Relaxed surfaces of Hf9Mg6N16 (C2/m)

Miller indices refer to the conventional cell with roughly a = 10.5 Å, b = 3.2 Å, c = 22.6 Å, beta = 107.2°. A slab's termination, or an adsorbate's site, needn't be the most stable one. Unless it was free, the lattice is the bulk crystal's, which may come from another functional.

A (001) slab (9 Hf, 6 Mg and 16 N atoms), relaxed in r2SCAN:
31
Lattice="3.1885 0 0 -1.5942 5.2526 0 0 0 34.86" pbc="T T F"
N 1.594 1.884 7.58
Hf 0 3.021 8.097
N 1.594 4.538 8.757
Hf 1.594 0.641 9.219
N 0 2.119 9.995
Mg 1.594 3.627 10.786
N 0 5.128 11.374
Hf 0 1.217 12.009
N 1.594 2.61 12.708
Mg 0 4.121 13.402
N 0 0.383 14.046
Hf 1.594 1.747 14.721
N 0 3.115 15.409
Mg 1.594 4.626 16.084
N 1.594 0.882 16.749
Hf 0 2.248 17.43
N 1.594 3.614 18.112
Mg 0 5.123 18.776
N 0 1.382 19.451
Hf 1.594 2.749 20.139
N 0 4.113 20.814
Mg 0 0.375 21.458
N 1.594 1.887 22.152
Hf 0 3.279 22.851
N 1.594 4.621 23.486
Mg 1.594 0.869 24.074
N 0 2.377 24.865
Hf 1.594 3.855 25.641
N 0 5.21 26.103
Hf 0 1.475 26.763
N 1.594 2.612 27.28

A (10-5) slab (45 Hf, 30 Mg and 80 N atoms), relaxed in r2SCAN with the first 31 atoms held:
155
Lattice="3.1885 0 0 0 51.2628 0 0 0 24.2092" pbc="T T F"
Hf 0 32.008 11.915
Hf 0 35.104 11.959
N 1.594 36.656 12.035
N 1.594 39.994 12.015
Hf 0 41.486 12.037
N 1.594 46.347 12.029
N 1.594 1.441 12.061
Hf 0 2.966 12.105
N 1.594 4.492 12.149
Mg 0 6.142 12.119
N 1.594 7.798 12.096
Hf 0 9.327 12.142
Mg 0 12.498 12.138
N 1.594 14.159 12.13
Mg 0 18.826 12.121
N 1.594 23.602 12.126
N 1.594 26.573 12.116
N 1.594 30.623 12.094
N 1.594 33.593 12.084
Mg 0 38.369 12.089
N 1.594 43.036 12.079
Mg 0 44.698 12.072
Hf 0 47.869 12.067
N 1.594 49.397 12.114
Mg 0 51.053 12.09
N 1.594 10.848 12.181
Hf 0 15.709 12.172
N 1.594 17.201 12.194
N 1.594 20.539 12.174
Hf 0 22.091 12.25
Hf 0 25.187 12.295
N 1.594 43.308 7.54
N 1.594 33.019 7.644
N 1.594 49.558 7.617
N 1.594 1.305 7.694
Mg 0 3.029 7.689
N 1.594 4.619 7.65
Hf 0 6.073 7.739
N 1.594 7.635 7.732
Mg 0 9.382 7.718
N 1.594 10.958 7.687
N 1.594 17.308 7.728
N 1.594 35.959 7.704
N 1.594 40.364 7.703
Hf 0 41.601 7.703
Hf 0 44.778 7.667
N 1.594 46.288 7.658
Mg 0 47.991 7.664
Hf 0 51.008 7.702
Hf 0 12.427 7.777
N 1.594 13.972 7.77
Mg 0 15.756 7.752
Hf 0 18.799 7.819
N 1.594 20.329 7.797
Mg 0 22.092 7.775
N 1.594 23.681 7.753
N 1.594 26.694 7.811
Mg 0 28.393 7.771
N 1.594 30.012 7.829
Hf 0 25.168 7.852
Hf 0 31.551 7.869
Hf 0 34.672 7.888
Hf 1.594 36.702 9.579
Hf 1.594 39.805 9.695
N 0 44.801 9.743
Hf 1.594 1.426 9.833
N 0 6.191 9.831
N 0 38.393 9.82
N 0 41.546 9.799
Hf 1.594 46.366 9.826
N 0 51.114 9.794
N 0 2.907 9.924
Mg 1.594 4.569 9.898
Hf 1.594 7.772 9.861
Mg 1.594 10.923 9.918
N 0 12.531 9.871
Hf 1.594 14.132 9.899
Mg 1.594 17.289 9.946
N 0 18.888 9.906
Mg 1.594 23.596 9.933
N 0 25.277 9.945
N 0 31.363 9.903
N 0 35.345 9.872
Mg 1.594 43.158 9.911
N 0 47.838 9.891
Mg 1.594 49.502 9.875
N 0 9.252 9.966
N 0 15.593 10.003
Hf 1.594 20.511 9.959
N 0 21.954 9.999
Hf 1.594 26.876 10.034
N 0 28.356 9.972
Hf 1.594 29.944 10.077
Hf 1.594 27.251 14.132
N 0 28.839 14.238
Hf 1.594 30.319 14.176
N 0 35.242 14.21
N 0 41.602 14.206
N 0 47.943 14.244
Mg 1.594 1.364 14.311
N 0 3.025 14.285
Mg 1.594 7.694 14.334
N 0 9.357 14.319
Mg 1.594 14.038 14.298
N 0 21.85 14.337
N 0 25.833 14.307
N 0 31.918 14.265
Mg 1.594 33.599 14.277
Hf 1.594 36.684 14.251
N 0 38.308 14.303
Mg 1.594 39.906 14.263
Hf 1.594 43.063 14.31
N 0 44.665 14.338
Mg 1.594 46.272 14.292
Hf 1.594 49.423 14.348
Hf 1.594 4.506 14.376
N 0 6.082 14.416
Hf 1.594 10.83 14.383
N 0 15.649 14.41
N 0 18.802 14.389
N 0 51.004 14.378
N 0 12.394 14.467
Hf 1.594 17.391 14.514
Hf 1.594 20.493 14.631
Hf 0 22.523 16.321
Hf 0 25.644 16.34
N 1.594 27.183 16.38
Mg 0 28.803 16.438
N 1.594 30.501 16.398
Hf 0 32.027 16.357
Mg 0 35.103 16.434
N 1.594 36.866 16.413
Hf 0 38.397 16.39
N 1.594 43.223 16.44
Hf 0 44.768 16.432
Mg 0 2.904 16.52
N 1.594 4.627 16.515
Hf 0 6.188 16.507
Mg 0 9.205 16.545
Hf 0 12.417 16.542
Hf 0 15.595 16.506
N 1.594 16.832 16.506
N 1.594 21.237 16.505
N 1.594 33.514 16.456
N 1.594 39.887 16.481
Mg 0 41.439 16.457
N 1.594 46.237 16.523
Mg 0 47.813 16.491
N 1.594 49.56 16.478
Hf 0 51.123 16.47
N 1.594 1.313 16.559
N 1.594 7.637 16.592
N 1.594 10.907 16.552
N 1.594 24.176 16.565
N 1.594 13.887 16.669

A (311) slab (45 Hf, 30 Mg and 80 N atoms), relaxed in r2SCAN:
155
Lattice="7.1038 0 0 -2.2963 22.4736 0 0 0 24.6366" pbc="T T F"
N -1.999 20.36 7.304
N -0.499 16.283 7.712
Hf 3.088 19.796 7.659
N 6.432 2.112 7.776
N 2.286 7.803 7.842
N 3.738 10.638 7.823
N 5.181 13.465 7.789
Mg 0.232 14.145 7.819
Hf 4.642 15.558 7.843
Mg 1.618 16.879 7.779
N 3.91 17.681 7.812
Hf -1.068 18.511 7.751
N 1.014 18.946 7.777
Hf 4.343 1.409 7.907
Mg 1.517 2.909 7.941
N 3.771 3.538 7.935
Hf 5.895 4.225 7.932
N 0.816 4.974 7.86
Mg 2.995 5.696 7.91
N 5.243 6.338 7.918
Hf 0.274 7.051 7.93
Mg 4.45 8.514 7.89
N -0.406 9.171 7.904
Hf 1.73 9.886 7.911
Mg 5.897 11.339 7.864
N 1.043 11.999 7.876
Hf 3.177 12.72 7.882
N 2.475 14.832 7.852
Hf -2.096 22.407 7.89
N 2.171 0.852 7.992
N 2.881 21.933 7.985
N 3.061 19.702 9.697
N 4.518 15.614 9.93
N -1.114 18.393 9.898
Hf 0.966 19.187 9.899
N 4.341 1.439 9.995
N 5.802 4.274 10.021
N 0.157 7.117 10.022
Hf -0.511 9.245 10.041
N 1.612 9.952 10
Hf 0.939 12.09 10.021
N 3.063 12.792 9.975
Mg 5.245 13.474 10.043
Hf 2.403 14.922 10.002
Mg -0.419 16.261 9.964
Hf 3.879 17.792 9.973
N 0.108 0.068 10.072
Hf 2.216 0.657 10.07
Mg 6.535 2.196 10.126
Hf 3.649 3.575 10.083
Mg 0.874 4.989 10.128
Hf 5.135 6.408 10.067
Mg 2.336 7.815 10.102
N 4.536 8.499 10.135
Mg 3.788 10.65 10.077
N -1.117 11.339 10.114
N 0.336 14.174 10.083
N 1.79 17.015 10.086
Hf 2.837 21.746 10.112
N 1.616 2.866 10.195
N 3.081 5.668 10.157
N 0.798 21.248 10.347
N 0.898 19.005 12.041
N 0.917 12.101 12.244
N 2.373 14.925 12.23
Mg 4.539 15.56 12.222
N 3.867 17.65 12.221
Hf -1.171 18.509 12.196
N 2.186 0.76 12.338
Hf 1.536 2.848 12.342
N 3.663 3.599 12.309
Hf 3.01 5.706 12.344
N 5.113 6.437 12.291
Mg 0.195 7.133 12.334
Hf 4.473 8.55 12.318
N -0.54 9.275 12.273
Mg 1.647 9.967 12.302
N 3.832 10.663 12.345
Hf 5.936 11.393 12.293
Mg 3.1 12.791 12.28
N 5.282 13.501 12.328
Hf 0.305 14.252 12.294
N -0.345 16.34 12.298
Hf 1.757 17.135 12.272
Mg 4.406 1.54 12.415
N 6.572 2.175 12.407
Mg 5.846 4.309 12.357
N 0.925 4.999 12.393
N 2.381 7.825 12.364
Hf 0.717 21.065 12.441
N 2.782 21.923 12.416
Hf -2.212 22.439 12.365
N -1.352 20.569 12.596
N -1.253 18.326 14.289
N 0.226 14.234 14.441
N 2.959 5.761 14.522
N 4.409 8.601 14.501
Mg -0.495 9.285 14.534
N 5.864 11.432 14.48
Mg 0.968 12.111 14.509
Mg 2.41 14.904 14.51
Hf 3.812 17.827 14.525
N 0.052 0.085 14.55
Hf 6.542 2.178 14.635
N 1.505 2.925 14.554
Mg 3.701 3.625 14.594
Hf 0.902 5.01 14.615
Mg 5.157 6.45 14.559
N 0.23 7.148 14.636
Hf 2.353 7.855 14.595
N 1.685 9.983 14.615
Hf 3.81 10.692 14.57
N 3.143 12.826 14.615
Hf 5.297 13.525 14.554
N 4.605 15.661 14.641
Hf -0.374 16.442 14.567
N 1.734 17.032 14.565
Mg 2.261 0.839 14.673
N 4.427 1.486 14.706
N 5.883 4.308 14.662
Hf -1.421 20.386 14.737
N 0.659 21.18 14.739
Hf 2.77 21.781 14.663
N 3.588 19.872 14.94
N -0.329 16.248 16.645
Hf 0.112 7.214 16.725
N 2.247 7.929 16.733
Mg 4.496 8.586 16.747
Hf 1.567 10.049 16.706
N 3.702 10.762 16.718
Mg -1.153 11.404 16.726
Hf 3.05 12.875 16.704
N 5.174 13.562 16.702
Mg 0.324 14.191 16.696
Hf 4.603 15.691 16.73
Hf 1.641 17.167 16.746
N 3.768 17.64 16.652
Hf 4.303 1.542 16.794
N 6.471 2.268 16.785
Mg 1.609 2.955 16.818
N 3.765 3.635 16.848
Hf 5.768 4.38 16.754
N 0.799 5.101 16.761
Mg 3.048 5.761 16.772
N 5.207 6.462 16.814
N -0.444 9.297 16.794
N 1.026 12.126 16.777
N 2.739 21.892 16.824
Mg 0.224 0.221 16.857
N 2.341 0.817 16.924
N 2.513 14.988 16.861
N -1.469 20.628 16.86
Hf 0.614 21.063 16.886
Hf 3.561 19.777 16.978
N 1.545 19.213 17.333
